Relaxed structures: P63/mmc Ho(0001) on Pnma NiSi(111)

7 cells of Ho(0001) on 2 of NiSi(111), with [1-100] along [1-10]; the film is strained by +0.9% and −3.9% in the plane and +1.3% along its normal. The learned potential PET-MAD placed the film on the substrate, for up to three pairs of terminations. DFT then relaxed up to 6 Å on each side of the interface, with the rest of the substrate held and the rest of the film rigid, and the same atoms of each slab alone.

The interface (Ho35Ni40Si40), relaxed in r2SCAN+rVV10:
115
Lattice="6.0976 0 0 2.4637 12.4527 0 0 0 38.4" pbc="T T F"
Si 3.081 2.707 6.937
Si 7.362 8.934 6.937
Si 0.781 0.235 7.117
Ni 4.714 1.145 7.129
Si 1.303 5.717 7.106
Si 5.062 6.461 7.117
Ni 2.897 7.371 7.129
Si 5.584 11.944 7.106
Ni 3.524 4.868 7.378
Ni 7.805 11.094 7.378
Si 5.37 3.432 7.508
Si 3.553 9.659 7.508
Ni 1.428 3.71 8.245
Ni 5.708 9.936 8.245
Ni 2.388 1.226 8.566
Ni 6.668 7.452 8.566
Si 4.646 1.576 9.31
Si 2.829 7.802 9.31
Ni 0.241 0.023 9.477
Ni 4.521 6.249 9.477
Si 3.125 4.47 9.624
Si 7.406 10.696 9.624
Si 6.778 5.456 9.66
Si 4.961 11.682 9.66
Ni 5.377 3.718 9.876
Ni 3.56 9.944 9.876
Si 0.983 2.192 10.022
Si 5.264 8.418 10.022
Ni 3.217 2.489 10.795
Ni 7.498 8.715 10.795
Ni 4.185 0.007 11.03
Ni 2.368 6.234 11.03
Si 0.335 0.31 11.757
Si 4.616 6.536 11.757
Ni 6.324 5.009 11.969
Ni 4.508 11.235 11.969
Si 4.916 3.246 12.112
Si 3.099 9.472 12.112
Si 2.475 4.249 12.171
Si 6.756 10.476 12.171
Ni 1.067 2.486 12.314
Ni 5.347 8.712 12.314
Si 2.776 0.959 12.525
Si 7.056 7.185 12.525
Ni 5.022 1.267 13.249
Ni 3.205 7.49 13.23
Ni 4.187 4.999 13.494
Ni 2.366 11.243 13.508
Si 6.434 5.28 14.25
Si 4.585 11.532 14.303
Ni 6.312 10.01 14.436
Ni 2.043 3.762 14.456
Si 4.912 8.235 14.601
Si 0.612 1.996 14.666
Si 4.295 3.022 14.684
Si 2.475 9.252 14.65
Ni 2.864 1.265 14.818
Ni 7.169 7.478 14.796
Si 2.789 5.959 14.971
Si 7.08 12.222 15.009
Ni 5.04 6.225 15.719
Ni 0.748 0.024 15.854
Ni 5.993 3.747 16.023
Ni 4.144 9.96 16.036
Si 2.196 4.162 16.721
Si 6.413 10.444 16.68
Ni 1.994 8.857 16.903
Ni 3.866 2.646 16.988
Si 6.71 7.103 17.131
Si 4.229 7.921 17.087
Si 2.378 0.931 17.178
Ni 2.801 6.317 17.22
Ni 4.599 0.097 17.292
Si 5.979 1.823 17.335
Si 4.607 4.811 17.583
Si 2.603 10.96 17.619
Ni 6.774 5.1 18.045
Ni 4.816 11.34 18.01
Ni 5.827 8.913 18.189
Ni 1.627 2.738 18.353
Ho 3.194 8.955 19.564
Ho 3.581 1.549 19.713
Ho 0.703 0.223 19.814
Ho 2.813 5.11 19.778
Ho 6.413 10.702 19.925
Ho 5.965 6.968 19.964
Ho 5.988 3.578 20.089
Ho 2.372 3.315 22.637
Ho 2.231 6.972 22.676
Ho 5.496 1.544 22.797
Ho 5.209 8.764 22.771
Ho 2.157 10.503 22.77
Ho 5.069 12.28 22.794
Ho 5.305 5.184 22.875
Ho 3.483 1.68 25.538
Ho 6.449 3.459 25.538
Ho 3.316 5.238 25.538
Ho 6.281 7.017 25.538
Ho 3.149 8.796 25.538
Ho 6.114 10.575 25.538
Ho 2.982 12.354 25.538
Ho 5.531 1.641 28.452
Ho 2.398 3.42 28.452
Ho 5.364 5.199 28.452
Ho 2.231 6.978 28.452
Ho 5.196 8.757 28.452
Ho 8.162 10.536 28.452
Ho 5.029 12.315 28.452
Ho 3.488 1.703 31.239
Ho 6.454 3.482 31.239
Ho 3.321 5.261 31.239
Ho 6.286 7.04 31.239
Ho 3.154 8.818 31.239
Ho 6.119 10.597 31.239
Ho 2.987 12.376 31.239

The strained slab of P63/mmc Ho(0001) alone (Ho35), relaxed in r2SCAN+rVV10:
35
Lattice="6.0976 0 0 2.4637 12.4527 0 0 0 25.6" pbc="T T F"
Ho 3.53 1.724 7.256
Ho 6.495 3.502 7.266
Ho 3.363 5.281 7.256
Ho 6.327 7.061 7.261
Ho 3.196 8.839 7.259
Ho 6.161 10.618 7.262
Ho 3.028 12.397 7.259
Ho 5.573 1.652 9.995
Ho 2.442 3.431 9.995
Ho 5.406 5.21 9.995
Ho 2.275 6.989 9.994
Ho 5.239 8.768 9.996
Ho 2.107 10.546 9.995
Ho 5.072 12.326 9.994
Ho 3.53 1.699 12.81
Ho 6.495 3.478 12.81
Ho 3.362 5.257 12.81
Ho 6.328 7.036 12.81
Ho 3.195 8.815 12.81
Ho 6.16 10.594 12.81
Ho 3.028 12.373 12.81
Ho 5.577 1.66 15.724
Ho 2.445 3.439 15.724
Ho 5.41 5.218 15.724
Ho 2.277 6.997 15.724
Ho 5.243 8.776 15.724
Ho 2.11 10.555 15.724
Ho 5.075 12.334 15.724
Ho 3.535 1.722 18.512
Ho 6.5 3.501 18.512
Ho 3.368 5.279 18.512
Ho 6.333 7.058 18.512
Ho 3.2 8.837 18.512
Ho 6.166 10.616 18.512
Ho 3.033 12.395 18.512

The interface (Ho35Ni40Si40), relaxed in r2SCAN+rVV10:
115
Lattice="6.0976 0 0 2.4637 12.4527 0 0 0 38.4" pbc="T T F"
Ni 2.74 0.942 6.833
Ni 7.02 7.168 6.833
Si 4.907 1.406 7.123
Si 3.09 7.633 7.123
Si 6.986 5.046 7.309
Si 5.169 11.272 7.309
Ni 4.796 6.068 7.442
Ni 2.979 12.294 7.442
Si 3.219 4.424 7.452
Si 7.499 10.65 7.452
Ni 5.401 3.553 7.704
Ni 3.584 9.779 7.704
Si 1.106 2.139 7.779
Si 5.387 8.365 7.779
Ni 3.313 2.45 8.641
Ni 7.594 8.677 8.641
Ni 2.422 6.186 8.85
Ni 6.703 12.412 8.85
Si 0.356 0.308 9.601
Si 4.637 6.534 9.601
Ni 6.357 5 9.748
Ni 4.54 11.226 9.748
Si 4.959 3.247 9.96
Si 2.502 4.207 9.963
Si 3.142 9.473 9.96
Si 6.783 10.433 9.963
Ni 1.093 2.459 10.132
Ni 5.373 8.685 10.132
Si 2.802 0.918 10.322
Si 7.083 7.145 10.322
Ni 5.034 1.245 11.075
Ni 3.217 7.471 11.075
Ni 4.192 4.991 11.339
Ni 2.376 11.217 11.339
Si 6.433 5.287 12.046
Si 4.616 11.514 12.046
Ni 2.044 3.76 12.257
Ni 6.324 9.986 12.257
Si 0.635 1.997 12.4
Si 4.916 8.223 12.4
Si 4.292 3 12.46
Si 2.475 9.226 12.46
Ni 2.884 1.237 12.603
Ni 7.164 7.463 12.603
Si 2.776 5.936 12.814
Si 7.056 12.162 12.814
Ni 5.022 6.227 13.53
Ni 0.757 0.032 13.55
Ni 5.992 3.773 13.806
Ni 4.167 10.004 13.781
Si 6.424 10.286 14.543
Si 2.107 4.058 14.613
Ni 3.836 2.536 14.767
Si 4.3 7.991 14.841
Ni 2.045 8.748 14.794
Si 6.702 6.984 14.947
Ni 4.718 0.058 15.03
Si 2.42 0.777 14.965
Si 6.126 1.809 14.978
Ni 2.847 6.224 15.079
Si 4.595 4.722 15.312
Si 2.758 10.943 15.296
Ni 4.981 11.203 16.041
Ni 6.833 5.05 16.159
Ni 5.948 8.749 16.253
Ni 1.675 2.486 16.4
Ni 3.769 7.636 17.002
Si 3.89 2.873 17.084
Si 2.065 9.111 17.113
Si 6.675 12.25 17.203
Ni 5.673 1.426 17.305
Ni 4.539 5.147 17.525
Si 2.3 6.098 17.49
Si 1.86 0.421 17.616
Si 5.94 6.908 17.641
Ni 2.718 11.314 17.555
Si 4.464 9.629 17.831
Si 6.2 3.583 17.874
Ni 6.584 10.274 18.131
Ni 2.324 4.034 18.203
Ho 3.779 7.121 19.788
Ho 1.062 1.879 19.926
Ho 4.084 0.052 19.961
Ho 4.086 3.563 20.041
Ho 6.831 5.433 19.991
Ho 6.682 8.832 20.101
Ho 3.541 10.809 20.179
Ho 2.705 8.858 22.811
Ho 0.04 0.049 22.874
Ho 3.028 1.758 22.857
Ho 6.025 3.557 22.912
Ho 2.863 5.344 22.866
Ho 5.775 7.097 22.889
Ho 5.682 10.688 22.928
Ho 4.101 0.061 25.649
Ho 0.969 1.84 25.649
Ho 3.934 3.619 25.649
Ho 6.899 5.398 25.649
Ho 3.767 7.177 25.649
Ho 6.732 8.956 25.649
Ho 3.6 10.735 25.649
Ho 0.051 0.023 28.563
Ho 3.016 1.802 28.563
Ho 5.982 3.58 28.563
Ho 2.849 5.359 28.563
Ho 5.814 7.138 28.563
Ho 2.682 8.917 28.563
Ho 5.647 10.696 28.563
Ho 4.106 0.084 31.35
Ho 0.974 1.863 31.35
Ho 3.939 3.642 31.35
Ho 6.905 5.421 31.35
Ho 3.772 7.2 31.35
Ho 6.737 8.979 31.35
Ho 3.605 10.758 31.35

The interface (Ho35Ni40Si40), relaxed in r2SCAN+rVV10:
115
Lattice="6.0976 0 0 2.4637 12.4527 0 0 0 38.4" pbc="T T F"
Ni 1.601 3.507 6.665
Ni 5.882 9.733 6.665
Ni 2.669 1.095 7.062
Ni 6.949 7.321 7.062
Si 4.823 1.474 7.425
Si 3.006 7.7 7.425
Si 6.86 5.252 7.725
Si 5.043 11.479 7.725
Si 3.239 4.412 7.78
Ni 4.702 6.112 7.793
Si 7.52 10.638 7.78
Ni 2.885 12.338 7.793
Ni 5.396 3.598 8.081
Ni 3.579 9.825 8.081
Si 1.026 2.068 8.217
Si 5.306 8.295 8.217
Ni 3.312 2.448 9.018
Ni 7.593 8.675 9.018
Ni 2.393 6.184 9.146
Ni 6.674 12.41 9.146
Si 0.337 0.284 9.983
Si 4.617 6.51 9.983
Ni 6.358 5.004 10.122
Ni 4.541 11.231 10.122
Si 4.96 3.248 10.318
Si 2.504 4.221 10.311
Si 3.143 9.474 10.318
Si 6.785 10.447 10.311
Ni 1.095 2.46 10.491
Ni 5.375 8.687 10.491
Si 2.808 0.916 10.681
Si 7.089 7.143 10.681
Ni 5.029 1.247 11.437
Ni 3.212 7.473 11.437
Ni 4.19 4.987 11.705
Ni 2.373 11.213 11.705
Si 6.433 5.287 12.411
Si 4.616 11.514 12.411
Ni 2.044 3.76 12.622
Ni 6.324 9.986 12.622
Si 0.635 1.997 12.765
Si 4.292 3 12.824
Si 4.916 8.223 12.765
Si 2.475 9.226 12.824
Ni 2.884 1.237 12.967
Ni 7.164 7.463 12.967
Si 2.758 5.911 13.212
Si 7.05 12.158 13.187
Ni 0.746 0.019 13.903
Ni 5.013 6.22 13.895
Ni 4.176 10.004 14.127
Ni 5.988 3.762 14.164
Si 6.417 10.277 14.888
Si 2.137 4.019 14.985
Ni 2.043 8.727 15.068
Ni 3.874 2.517 15.236
Si 4.31 7.989 15.216
Si 2.412 0.795 15.313
Si 6.107 1.773 15.335
Si 6.726 6.963 15.284
Ni 4.671 0.002 15.453
Ni 2.884 6.189 15.486
Si 2.744 10.919 15.623
Si 4.619 4.68 15.694
Ni 4.98 11.212 16.366
Ni 6.899 5.058 16.52
Ni 6.008 8.766 16.626
Ni 1.679 2.494 16.765
Si 2.14 9.072 17.303
Ni 3.848 7.58 17.379
Ni 5.627 1.292 17.592
Si 3.782 2.785 17.747
Si 6.718 11.768 17.71
Si 1.857 0.449 17.889
Ni 4.67 5.194 17.854
Si 2.521 5.82 17.944
Si 6.118 6.918 17.934
Ni 2.795 11.228 17.879
Si 6.161 3.533 18.124
Si 4.489 9.65 18.112
Ho 6.954 9.376 19.756
Ho 4.482 0.659 20.117
Ho 1.49 2.222 20.069
Ho 4.05 7.483 20.092
Ho 4.155 4.096 20.335
Ho 6.986 5.628 20.297
Ho 4.083 11.264 20.393
Ho 5.368 2.334 23.031
Ho 1.992 7.692 22.958
Ho 4.988 9.409 23.046
Ho 7.866 11.198 22.975
Ho 2.36 0.591 23.102
Ho 2.158 4.086 23.097
Ho 5.086 5.912 23.12
Ho 4.388 0.496 25.816
Ho 1.256 2.275 25.816
Ho 4.221 4.054 25.816
Ho 7.186 5.833 25.816
Ho 4.054 7.612 25.816
Ho 7.019 9.391 25.816
Ho 3.887 11.17 25.816
Ho 2.341 0.535 28.73
Ho 5.306 2.314 28.73
Ho 2.174 4.093 28.73
Ho 5.139 5.872 28.73
Ho 2.007 7.651 28.73
Ho 4.972 9.429 28.73
Ho 7.937 11.208 28.73
Ho 4.383 0.473 31.517
Ho 1.251 2.252 31.517
Ho 4.216 4.031 31.517
Ho 7.181 5.81 31.517
Ho 4.049 7.589 31.517
Ho 7.014 9.368 31.517
Ho 3.882 11.147 31.517
